Relaxed structures from a DFT study of a C dangling bond (backed by three Si) near the interface of SiO2 on the polar faces of 4H-SiC

They can include metastable forms and reference structures, such as a clean host or a free molecule. Learned potentials proposed many of the starting structures, and made any amorphous part.

A reaction's end (C91ClH7O63Si120), relaxed in r2SCAN:
282
Lattice="11.0972 0 0 -0.4268 11.089 0 -0.8096 0.6209 25.9901" pbc="T T T"
C 4.042 4.628 0.503
C 4.924 1.639 0.633
C 3.173 7.623 0.616
C 7.977 0.97 0.747
C 0.993 5.301 0.746
C 6.157 6.846 0.678
C 8.274 9.014 0.693
C 10.852 0.104 0.768
C 1.881 2.373 0.761
C 10.007 3.042 0.783
C 7.059 3.86 0.815
C 9.199 6.045 0.797
C 0.184 8.281 0.799
C 5.308 9.807 0.791
C 2.314 10.56 0.762
Si 3.617 2.892 1.237
Si 2.758 5.858 1.19
Si 6.602 2.115 1.331
Si 5.72 5.128 1.266
Si 7.862 7.302 1.326
Si 4.878 8.075 1.327
Si 1.896 8.815 1.337
Si 7.038 10.287 1.303
Si 1.453 0.653 1.384
Si 0.607 3.573 1.382
Si 8.779 4.312 1.425
Si -0.217 6.579 1.436
Si 9.983 9.493 1.37
Si 4.033 11.035 1.352
Si 9.634 1.347 1.497
C 2.763 5.837 3.135
C 6.609 2.128 3.221
C 3.624 2.887 3.162
C 5.743 5.089 3.173
C 7.884 7.301 3.219
C 4.886 8.056 3.213
C 1.911 8.796 3.228
C 7.04 10.287 3.21
C 4.041 11.027 3.236
C 1.472 0.66 3.264
C 9.613 1.379 3.336
C 0.625 3.601 3.264
C 8.75 4.346 3.281
C -0.212 6.563 3.291
C 10.004 9.51 3.256
Si 5.319 3.368 3.83
Si 2.347 4.117 3.823
Si 4.459 6.327 3.821
Si 6.599 8.551 3.839
Si 6.177 0.409 3.863
Si 3.189 1.167 3.856
Si 0.217 1.887 3.926
Si 8.311 2.616 3.892
Si 10.46 4.838 3.902
Si 7.448 5.583 3.85
Si 1.505 7.066 3.854
Si 9.587 7.794 3.885
Si 3.613 9.296 3.861
Si 0.623 10.017 3.879
Si 8.734 10.74 3.902
C 5.321 3.369 5.735
C 2.349 4.116 5.735
C 7.447 5.586 5.743
C 4.463 6.331 5.725
C 6.596 8.552 5.738
C 6.175 0.407 5.755
C 3.19 1.163 5.76
C 0.207 1.89 5.8
C 8.302 2.622 5.772
C 10.451 4.842 5.777
C 1.499 7.066 5.75
C 9.588 7.798 5.77
C 3.614 9.294 5.757
C 0.626 10.021 5.775
C 8.73 10.746 5.783
Si 1.486 0.66 6.406
Si 9.585 1.387 6.391
Si 6.591 2.128 6.38
Si 3.619 2.883 6.385
Si 0.646 3.62 6.388
Si 8.733 4.352 6.375
Si 5.736 5.1 6.361
Si 2.769 5.835 6.383
Si -0.211 6.572 6.377
Si 7.87 7.317 6.367
Si 4.891 8.056 6.372
Si 1.913 8.791 6.392
Si 10.015 9.523 6.402
Si 7.021 10.267 6.397
Si 4.042 11.017 6.392
C 5.731 5.105 8.245
C 7.866 7.326 8.243
C 1.483 0.665 8.296
C 9.58 1.387 8.263
C 6.585 2.122 8.263
C 3.618 2.881 8.286
C 0.648 3.624 8.265
C 8.734 4.353 8.253
C 2.764 5.837 8.282
C -0.209 6.578 8.253
C 4.89 8.058 8.268
C 1.911 8.793 8.283
C 10.015 9.53 8.287
C 7.018 10.274 8.29
C 4.038 11.015 8.289
Si 6.996 3.853 8.844
Si 9.166 6.11 8.835
Si 7.877 0.913 8.921
Si 4.886 1.647 8.944
Si 1.914 2.397 8.929
Si 10.042 3.103 8.858
Si 4.037 4.604 8.922
Si 1.056 5.343 8.917
Si 6.167 6.826 8.894
Si 3.192 7.562 8.921
Si 0.201 8.297 8.909
Si 8.3 9.041 8.91
Si 5.312 9.779 8.926
Si 2.335 10.518 8.921
Si -0.661 11.262 8.915
C 10.051 3.094 10.719
C 6.985 3.846 10.696
C 9.163 6.117 10.685
C 7.878 0.92 10.832
C 1.909 2.408 10.836
C 4.039 4.608 10.83
C 1.052 5.342 10.827
C 6.167 6.828 10.793
C 3.193 7.566 10.828
C 0.195 8.294 10.8
C 8.296 9.043 10.806
C 5.31 9.782 10.831
C 2.328 10.522 10.81
C -0.667 11.272 10.807
C 4.881 1.648 10.873
Si 8.732 4.353 11.116
Si 1.472 0.674 11.418
Si 5.771 5.091 11.401
Si -0.257 6.56 11.41
Si 7.882 7.298 11.401
Si 1.897 8.798 11.43
Si 10.014 9.541 11.409
Si 9.587 1.424 11.462
Si 6.606 2.162 11.461
Si 3.602 2.9 11.507
Si 0.604 3.621 11.464
Si 2.765 5.843 11.463
Si 4.901 8.059 11.473
Si 7.02 10.278 11.45
Si 4.022 10.996 11.487
C 8.736 4.339 12.84
C 1.474 0.678 13.275
C 5.813 5.081 13.282
C -0.288 6.535 13.314
C 7.898 7.271 13.3
C 1.876 8.797 13.306
C 10.014 9.559 13.279
C 7.018 10.28 13.339
C 9.582 1.453 13.44
C 6.617 2.176 13.397
C 0.563 3.626 13.417
C 2.781 5.86 13.367
C 4.916 8.056 13.416
C 4.017 10.98 13.408
C 3.581 2.922 13.47
Si 7.634 5.438 13.815
Si 8.353 2.879 13.898
Si 10.193 4.793 13.867
Si 4.55 6.3 13.934
Si 1.419 7.074 13.91
Si 9.593 7.817 13.868
Si 0.616 10.047 13.899
Si 8.726 10.779 13.943
Si 6.165 0.427 13.976
Si 3.161 1.148 13.971
Si 0.222 1.876 14.002
Si 5.345 3.414 13.976
Si 2.244 4.197 14.05
Si 6.658 8.528 13.978
Si 3.554 9.218 14.046
C 8.717 4.407 15.165
H 1.261 7.149 15.356
O 9.531 7.954 15.5
O 0.667 10.219 15.546
O 6.043 0.425 15.591
O 2.954 1.033 15.602
O 5.503 3.63 15.608
O 4.779 6.169 15.565
O 6.98 8.571 15.612
O 8.729 10.527 15.576
O 0.423 1.668 15.664
O 1.983 4.49 15.664
O 3.326 8.948 15.666
Si 8.477 9.017 16.148
Si 1.526 0.556 16.23
H 8.697 4.448 16.251
Si 5.17 4.919 16.533
H 10.381 1.76 17.118
Si 2.382 5.142 17.103
O 2.433 6.758 17.109
Si 3.064 8.257 17.128
Si 6.194 0.761 17.151
O 7.426 1.794 17.306
O 3.861 4.572 17.417
O 4.859 1.487 17.73
O 6.254 5.298 17.664
O 8.733 8.979 17.718
O 1.642 0.437 17.83
O 4.518 8.198 17.821
O 6.042 10.428 17.893
O 9.985 1.535 17.972
O 2.065 9.12 18.068
O 1.469 4.587 18.316
Si 8.571 2.163 18.386
O 8.686 3.786 18.512
O 8.912 6.496 18.688
Si 5.553 9.089 18.671
Si 1.455 10.344 18.94
Si 8.37 8.004 18.951
Si 4.526 2.236 19.134
O 6.759 8.093 19.073
O 2.961 2.61 19.273
Si 5.853 5.059 19.259
O 5.454 3.506 19.419
Si 8.668 5.092 19.475
Si 1.849 3.712 19.643
O 0.03 10.049 19.63
H 4.804 5.96 19.728
O 8.105 1.466 19.773
O 4.834 9.572 20.024
O 7.199 5.247 20.141
O 0.492 3.008 20.182
O 2.477 10.685 20.171
O 4.949 1.179 20.27
O 9.045 8.589 20.284
O 9.772 4.888 20.627
Si 4.026 10.795 20.681
Si 10.07 9.721 20.808
O 2.41 4.675 20.853
Si 8.626 1.183 21.273
Si -0.554 3.619 21.279
O 9.208 11.001 21.295
O 9.482 2.493 21.708
O 1.039 6.75 21.687
Si 1.604 5.288 22.128
O -0.222 9.086 22.062
O 7.317 0.958 22.222
O 4.454 10.747 22.242
O 0.384 4.25 22.455
Si 0.225 7.695 22.724
Si 5.593 11.55 23.086
O 10.022 6.85 23.213
O 2.412 5.559 23.499
O 5.246 1.625 23.886
O 9.123 4.427 24.018
O 1.194 7.961 23.997
O 3.941 3.717 24.176
O 4.867 6.097 24.227
O 9.826 2.052 24.296
O 6.699 8.212 24.292
O 3.983 8.36 24.28
O 2.374 10.163 24.338
O 8.685 10.382 24.321
O 6.115 10.604 24.274
O 2.587 1.592 24.363
O -0.032 11.212 24.353
Si 9.71 5.88 24.459
Si 3.551 5.2 24.585
Si 4.03 2.232 24.738
Si 5.291 7.551 24.799
Si 2.459 8.613 24.756
Si 7.302 9.669 24.823
Si 1.463 11.335 24.911
Si 9.598 11.64 24.887
Si 8.819 3.129 25.019
Cl 6.633 4.37 25.024
O 0.014 5.706 25.298
O 7.682 1.821 25.364
O 8.629 6.719 25.35
H 0.987 3.004 25.656
H -0.646 8.855 25.693
H 4.485 10.443 25.689

A reaction's end (C91ClH8O63Si120, net moment 1 μB), relaxed in HSE06:
283
Lattice="11.0972 0 0 -0.4268 11.089 0 -0.8096 0.6209 25.9901" pbc="T T T"
C 4.037 4.63 0.534
C 3.158 7.62 0.648
C 7.95 1.046 0.746
C 4.915 1.623 0.674
C 0.964 5.301 0.749
C 6.141 6.868 0.732
C 8.262 9.027 0.721
C 10.837 0.11 0.786
C 1.874 2.376 0.78
C 10.003 3.047 0.804
C 9.178 6.069 0.814
C 0.171 8.287 0.825
C 5.292 9.815 0.801
C 2.303 10.553 0.782
C 7.006 3.891 0.946
Si 2.739 5.851 1.201
Si 3.613 2.893 1.257
Si 5.707 5.14 1.309
Si 7.023 10.323 1.285
Si 1.445 0.657 1.399
Si 6.576 2.155 1.368
Si 0.596 3.576 1.401
Si 8.738 4.321 1.395
Si 7.844 7.318 1.366
Si 4.862 8.087 1.355
Si 1.883 8.813 1.364
Si 9.97 9.496 1.395
Si 4.018 11.035 1.384
Si 9.62 1.363 1.512
Si -0.236 6.583 1.457
C 2.74 5.842 3.146
C 3.609 2.894 3.18
C 5.712 5.112 3.218
C 7.867 7.316 3.246
C 4.865 8.072 3.235
C 1.894 8.802 3.249
C 7.024 10.309 3.203
C 1.457 0.665 3.276
C 9.591 1.385 3.345
C 6.581 2.142 3.259
C 0.61 3.606 3.278
C 8.73 4.357 3.277
C -0.23 6.57 3.307
C 9.989 9.518 3.274
C 4.022 11.031 3.259
Si 2.332 4.123 3.835
Si 4.435 6.342 3.841
Si 6.582 8.569 3.845
Si 6.159 0.421 3.876
Si 3.174 1.175 3.87
Si 0.2 1.893 3.932
Si 8.288 2.631 3.898
Si 5.299 3.384 3.855
Si 10.439 4.842 3.905
Si 7.427 5.591 3.863
Si 1.487 7.07 3.866
Si 9.572 7.801 3.9
Si 3.595 9.304 3.881
Si 0.608 10.023 3.892
Si 8.715 10.748 3.909
C 2.336 4.123 5.743
C 4.444 6.343 5.74
C 6.582 8.563 5.742
C 6.161 0.412 5.765
C 3.175 1.171 5.769
C 0.193 1.895 5.803
C 8.288 2.63 5.777
C 5.304 3.378 5.753
C 10.436 4.847 5.78
C 7.434 5.593 5.753
C 1.485 7.071 5.758
C 9.576 7.805 5.779
C 3.598 9.302 5.771
C 0.613 10.027 5.784
C 8.715 10.752 5.787
Si 1.473 0.666 6.41
Si 9.57 1.393 6.39
Si 6.577 2.135 6.382
Si 3.605 2.89 6.393
Si 0.633 3.626 6.387
Si 8.72 4.359 6.377
Si 5.721 5.109 6.366
Si 2.754 5.842 6.39
Si -0.224 6.577 6.378
Si 7.856 7.325 6.367
Si 4.877 8.066 6.378
Si 1.899 8.796 6.397
Si 10.002 9.53 6.405
Si 7.007 10.274 6.402
Si 4.028 11.024 6.398
C 5.72 5.112 8.246
C 7.855 7.332 8.24
C 1.473 0.67 8.297
C 9.57 1.391 8.26
C 6.575 2.125 8.262
C 3.607 2.885 8.289
C 0.639 3.628 8.262
C 8.725 4.357 8.253
C 2.752 5.841 8.285
C -0.218 6.582 8.251
C 4.88 8.065 8.27
C 1.901 8.797 8.285
C 10.005 9.535 8.287
C 7.008 10.279 8.291
C 4.028 11.021 8.291
Si 6.986 3.857 8.836
Si 9.156 6.115 8.826
Si 7.869 0.918 8.917
Si 4.877 1.652 8.942
Si 1.904 2.401 8.927
Si 10.035 3.105 8.851
Si 4.028 4.608 8.919
Si 1.046 5.346 8.914
Si 6.158 6.831 8.889
Si 3.183 7.566 8.919
Si 0.192 8.301 8.904
Si 8.291 9.045 8.905
Si 5.302 9.784 8.923
Si 2.325 10.523 8.919
Si -0.67 11.266 8.91
C 10.049 3.093 10.709
C 6.979 3.848 10.683
C 9.158 6.122 10.672
C 7.874 0.923 10.824
C 1.902 2.41 10.83
C 4.033 4.609 10.822
C 1.046 5.342 10.819
C 6.161 6.831 10.783
C 3.188 7.568 10.821
C 0.19 8.295 10.792
C 8.291 9.045 10.796
C 5.304 9.785 10.824
C 2.322 10.524 10.805
C -0.673 11.275 10.799
C 4.875 1.651 10.867
Si 8.728 4.354 11.088
Si 1.467 0.676 11.408
Si 6.601 2.164 11.447
Si 5.767 5.093 11.382
Si 2.759 5.843 11.45
Si -0.263 6.561 11.396
Si 7.878 7.299 11.385
Si 1.893 8.799 11.419
Si 10.009 9.543 11.394
Si 7.016 10.28 11.436
Si 9.583 1.427 11.452
Si 3.595 2.902 11.497
Si 0.599 3.622 11.458
Si 4.897 8.062 11.46
Si 4.018 10.999 11.479
C 8.736 4.338 12.81
C 1.472 0.678 13.263
C 5.814 5.081 13.259
C -0.289 6.531 13.295
C 7.897 7.268 13.278
C 1.875 8.796 13.293
C 10.014 9.558 13.261
C 7.018 10.28 13.321
C 9.58 1.454 13.425
C 6.618 2.177 13.375
C 0.561 3.627 13.412
C 2.779 5.859 13.351
C 4.917 8.058 13.396
C 4.017 10.98 13.399
C 3.578 2.921 13.454
Si 10.189 4.792 13.841
Si 7.634 5.436 13.784
Si 9.592 7.814 13.84
Si 8.352 2.882 13.868
Si 5.343 3.413 13.945
Si 4.549 6.301 13.902
Si 1.417 7.07 13.891
Si 0.615 10.046 13.882
Si 8.726 10.777 13.92
Si 6.168 0.429 13.957
Si 3.158 1.148 13.956
Si 0.221 1.873 13.992
Si 2.246 4.197 14.039
Si 6.662 8.527 13.954
Si 3.555 9.215 14.029
C 8.713 4.406 15.125
H 1.261 7.137 15.339
O 4.783 6.171 15.528
O 9.538 7.946 15.469
O 0.672 10.214 15.526
O 8.734 10.519 15.549
O 6.073 0.436 15.572
O 2.952 1.031 15.585
O 5.501 3.627 15.575
O 6.994 8.565 15.584
O 3.336 8.94 15.648
O 0.425 1.655 15.653
O 2.008 4.484 15.658
Si 8.489 9.01 16.114
Si 1.531 0.544 16.213
H 8.694 4.444 16.209
Si 5.187 4.924 16.483
Si 6.228 0.735 17.135
H 10.403 1.724 17.099
Si 2.412 5.142 17.091
O 2.446 6.756 17.084
Si 3.087 8.248 17.108
O 7.454 1.766 17.322
O 3.9 4.595 17.401
O 6.298 5.304 17.586
O 4.889 1.435 17.73
O 8.764 8.966 17.679
O 4.543 8.184 17.796
O 6.087 10.394 17.849
O 1.231 11.499 17.813
O 10.016 1.506 17.957
O 2.094 9.103 18.056
O 1.528 4.592 18.327
Si 8.615 2.146 18.377
O 8.756 3.774 18.446
Si 5.596 9.062 18.633
O 9.008 6.493 18.653
Si 8.418 7.99 18.91
Si 1.497 10.328 18.93
O 6.804 8.059 19.022
Si 4.588 2.217 19.121
Si 5.903 5.039 19.167
O 3.038 2.631 19.279
O 5.55 3.478 19.317
Si 8.76 5.076 19.403
Si 1.917 3.72 19.653
H 4.861 5.918 19.684
O 0.096 10.02 19.658
O 8.171 1.498 19.791
O 7.27 5.261 20.028
O 4.895 9.561 19.984
O 2.543 10.674 20.137
O 0.566 3.002 20.184
O 9.077 8.58 20.244
O 5 1.171 20.27
O 9.799 4.828 20.605
Si 4.088 10.776 20.656
Si -0.991 9.688 20.805
O 2.454 4.674 20.875
Si 8.679 1.163 21.284
Si -0.489 3.587 21.278
O 9.25 10.972 21.28
H 7.006 4.597 21.637
O 9.574 2.447 21.732
O 1.066 6.706 21.761
O -0.234 9.017 22.07
O 7.371 0.888 22.217
Si 1.671 5.257 22.177
O 4.526 10.689 22.211
Cl 6.324 3.921 22.498
O 0.426 4.226 22.471
Si 0.206 7.64 22.764
Si 5.627 11.523 23.076
O 9.988 6.793 23.223
O 2.54 5.511 23.517
O 5.197 1.533 23.875
O 8.888 4.47 24.141
O 1.148 7.921 24.052
O 9.722 2.018 24.343
O 4.046 3.678 24.277
O 3.932 8.183 24.295
O 6.667 8.23 24.321
O 6.157 10.638 24.307
O 2.602 1.568 24.397
O 5.059 5.979 24.396
O 2.372 10.112 24.364
O 8.701 10.363 24.367
O -0.019 11.239 24.362
Si 9.618 5.889 24.503
Si 3.661 5.165 24.643
Si 4.054 2.182 24.783
Si 2.437 8.558 24.788
Si 5.305 7.508 24.861
Si 7.304 9.662 24.858
Si 1.48 11.309 24.932
Si 9.613 11.622 24.914
Si 8.775 3.127 25.066
O -0.074 5.686 25.324
O 7.414 2.164 25.364
O 8.581 6.782 25.378
H 0.988 3.005 25.676
H -0.657 8.861 25.721
H 4.45 10.446 25.698

A reaction's end (C91ClH8O63Si120, net moment 1 μB), relaxed in HSE06:
283
Lattice="11.0972 0 0 -0.4268 11.089 0 -0.8096 0.6209 25.9901" pbc="T T T"
C 4.033 4.624 0.537
C 3.167 7.616 0.65
C 4.893 1.623 0.68
C 9.943 3.034 0.729
C 6.148 6.845 0.746
C 8.26 9.013 0.734
C 10.835 0.108 0.781
C 7.937 0.938 0.795
C 1.857 2.371 0.772
C 1.006 5.331 0.799
C 9.201 6.037 0.804
C 0.173 8.278 0.833
C 5.298 9.797 0.83
C 2.296 10.552 0.796
C 6.998 3.868 0.949
Si 2.76 5.854 1.248
Si 6.586 2.122 1.341
Si 3.594 2.889 1.262
Si 0.555 3.573 1.344
Si 5.708 5.117 1.314
Si 1.431 0.654 1.4
Si 8.734 4.296 1.381
Si 7.863 7.292 1.356
Si 4.871 8.071 1.368
Si 1.884 8.808 1.365
Si 9.972 9.498 1.393
Si 7.022 10.284 1.359
Si 4.016 11.025 1.388
Si 9.599 1.36 1.475
Si -0.23 6.579 1.48
C 3.606 2.887 3.184
C 0.601 3.607 3.248
C 5.715 5.099 3.226
C 2.759 5.841 3.178
C 7.875 7.298 3.248
C 1.457 0.661 3.281
C 9.6 1.384 3.336
C 6.586 2.121 3.251
C 8.73 4.343 3.276
C -0.232 6.568 3.327
C 4.871 8.057 3.251
C 1.898 8.794 3.255
C 9.991 9.513 3.278
C 7.023 10.277 3.253
C 4.024 11.022 3.267
Si 5.304 3.368 3.848
Si 2.325 4.116 3.827
Si 6.162 0.407 3.883
Si 3.172 1.167 3.869
Si 0.196 1.894 3.92
Si 8.294 2.617 3.889
Si 10.434 4.833 3.899
Si 7.434 5.575 3.861
Si 4.446 6.33 3.86
Si 1.49 7.065 3.875
Si 9.572 7.797 3.906
Si 6.588 8.545 3.864
Si 3.599 9.294 3.885
Si 0.609 10.019 3.891
Si 8.723 10.749 3.91
C 2.333 4.116 5.743
C 6.162 0.405 5.775
C 3.177 1.163 5.773
C 0.195 1.893 5.802
C 8.289 2.621 5.778
C 5.306 3.368 5.754
C 10.437 4.84 5.782
C 7.437 5.584 5.758
C 4.45 6.334 5.757
C 1.487 7.066 5.768
C 9.576 7.801 5.789
C 6.585 8.548 5.76
C 3.602 9.293 5.779
C 0.615 10.021 5.789
C 8.72 10.748 5.794
Si 1.474 0.663 6.406
Si 9.574 1.389 6.386
Si 6.58 2.128 6.381
Si 3.606 2.884 6.389
Si 0.633 3.62 6.385
Si 8.722 4.349 6.375
Si 5.726 5.099 6.368
Si 2.756 5.834 6.391
Si -0.223 6.57 6.377
Si 7.859 7.314 6.374
Si 4.88 8.057 6.386
Si 1.901 8.791 6.399
Si 10.004 9.525 6.406
Si 7.011 10.266 6.402
Si 4.029 11.017 6.399
C 1.474 0.666 8.3
C 9.573 1.387 8.264
C 6.577 2.121 8.268
C 3.609 2.881 8.292
C 0.64 3.623 8.266
C 8.727 4.351 8.259
C 5.723 5.105 8.254
C 2.754 5.836 8.291
C -0.217 6.576 8.257
C 7.858 7.325 8.251
C 4.882 8.059 8.281
C 1.902 8.793 8.292
C 10.007 9.53 8.293
C 7.01 10.273 8.297
C 4.029 11.015 8.298
Si 6.988 3.852 8.838
Si 9.159 6.109 8.829
Si 7.871 0.913 8.915
Si 4.878 1.647 8.94
Si 1.905 2.397 8.925
Si 10.036 3.101 8.85
Si 4.03 4.603 8.918
Si 1.048 5.341 8.913
Si 6.16 6.825 8.893
Si 3.184 7.561 8.921
Si 0.193 8.296 8.905
Si 8.293 9.04 8.906
Si 5.304 9.78 8.925
Si 2.326 10.519 8.919
Si -0.669 11.262 8.909
C 10.05 3.091 10.713
C 6.98 3.845 10.691
C 9.16 6.118 10.68
C 7.875 0.92 10.828
C 1.905 2.408 10.834
C 4.036 4.607 10.827
C 1.048 5.34 10.824
C 6.162 6.827 10.793
C 3.189 7.566 10.828
C 0.191 8.292 10.799
C 8.293 9.041 10.802
C 5.306 9.781 10.832
C 2.323 10.522 10.811
C -0.672 11.272 10.803
C 4.876 1.648 10.871
Si 8.73 4.352 11.091
Si 1.467 0.674 11.405
Si 9.583 1.424 11.448
Si 6.603 2.162 11.445
Si 5.769 5.09 11.388
Si 2.761 5.841 11.449
Si -0.26 6.558 11.397
Si 7.879 7.296 11.388
Si 1.893 8.797 11.42
Si 10.01 9.54 11.393
Si 7.018 10.277 11.434
Si 3.599 2.9 11.493
Si 0.601 3.62 11.454
Si 4.898 8.058 11.463
Si 4.018 10.996 11.476
C 8.737 4.338 12.816
C 1.471 0.679 13.266
C 5.816 5.081 13.273
C -0.286 6.53 13.302
C 7.899 7.268 13.288
C 1.876 8.795 13.3
C 10.014 9.557 13.266
C 7.019 10.277 13.325
C 9.578 1.453 13.425
C 6.619 2.176 13.381
C 0.562 3.628 13.412
C 2.782 5.859 13.355
C 4.916 8.055 13.411
C 4.017 10.98 13.405
C 3.582 2.923 13.457
Si 10.191 4.792 13.844
Si 7.637 5.435 13.791
Si 9.595 7.813 13.843
Si 6.171 0.427 13.946
Si 3.159 1.152 13.947
Si 8.354 2.88 13.869
Si 4.549 6.297 13.913
Si 1.42 7.069 13.894
Si 0.615 10.045 13.879
Si 8.728 10.777 13.92
Si 0.215 1.877 13.984
Si 5.347 3.413 13.952
Si 2.248 4.196 14.03
Si 6.662 8.525 13.957
Si 3.554 9.216 14.031
C 8.718 4.403 15.133
H 1.271 7.134 15.345
O 9.54 7.946 15.476
O 0.671 10.22 15.528
O 6.081 0.432 15.573
O 2.949 1.048 15.58
O 5.512 3.624 15.591
O 4.771 6.16 15.552
O 6.989 8.568 15.594
O 8.732 10.521 15.555
O 0.404 1.666 15.651
O 2.019 4.489 15.654
O 3.331 8.948 15.661
Si 8.49 9.009 16.111
Si 1.52 0.564 16.183
H 8.703 4.444 16.218
Si 5.189 4.917 16.501
Si 6.218 0.754 17.119
Si 2.416 5.139 17.084
O 2.46 6.755 17.115
Si 3.075 8.259 17.113
H 10.364 1.712 17.163
O 7.407 1.809 17.357
O 3.895 4.553 17.414
O 6.274 5.296 17.635
O 4.851 1.46 17.698
O 8.75 8.967 17.681
O 1.649 0.452 17.788
O 4.528 8.206 17.817
O 6.04 10.44 17.897
O 9.958 1.502 18.014
O 2.09 9.128 18.074
O 1.52 4.576 18.303
Si 8.569 2.176 18.421
O 8.718 3.79 18.531
Si 5.589 9.073 18.64
O 8.955 6.499 18.708
Si 8.414 8.011 18.93
Si 1.477 10.378 18.895
Si 4.526 2.321 19.004
O 6.797 8.093 19.048
Si 5.9 5.077 19.229
O 2.996 2.603 19.308
O 5.518 3.494 19.383
Si 8.715 5.098 19.497
Si 1.882 3.746 19.654
H 4.826 5.935 19.71
O 0.095 10.116 19.66
O 8.064 1.506 19.821
O 4.889 9.559 20.015
O 7.228 5.25 20.122
O 2.575 10.808 20.062
O 5.086 1.198 20.206
O 0.536 3.034 20.175
O 9.09 8.634 20.237
H 5.983 1.409 20.544
O 9.811 4.891 20.648
Si 4.055 10.734 20.673
O 2.488 4.707 20.825
Si -0.989 9.744 20.809
Si 8.657 1.204 21.31
Si -0.487 3.639 21.306
O 9.208 11.006 21.29
O 9.546 2.496 21.682
O 1.1 6.746 21.7
O -0.171 9.086 22.024
O 7.25 0.97 22.149
Si 1.712 5.306 22.141
O 4.469 10.8 22.199
O 0.511 4.242 22.43
Si 0.283 7.71 22.727
Si 5.607 11.539 23.146
O 10.08 6.908 23.246
O 2.574 5.563 23.474
Cl 7.024 3.836 23.792
O 1.282 8.012 23.943
O 5.166 1.496 23.961
O 9.569 4.422 24.143
O 9.668 1.963 24.226
O 3.996 3.677 24.231
O 6.151 10.522 24.22
O 4.008 8.251 24.311
O 2.554 1.592 24.401
O 5.035 5.986 24.373
O 6.729 8.167 24.367
O 2.428 10.17 24.407
O 8.707 10.316 24.36
O -0.041 11.22 24.383
Si 9.828 5.938 24.52
Si 3.647 5.169 24.64
Si 4.003 2.201 24.809
Si 2.504 8.604 24.796
Si 8.698 3.155 24.875
Si 5.335 7.49 24.88
Si 7.324 9.628 24.872
Si 1.454 11.321 24.95
Si 9.566 11.63 24.907
O 0.135 6.013 25.357
O 8.622 6.642 25.368
O 7.618 1.738 25.45
H 0.982 2.98 25.666
H -0.658 8.848 25.729
H 4.489 10.437 25.728
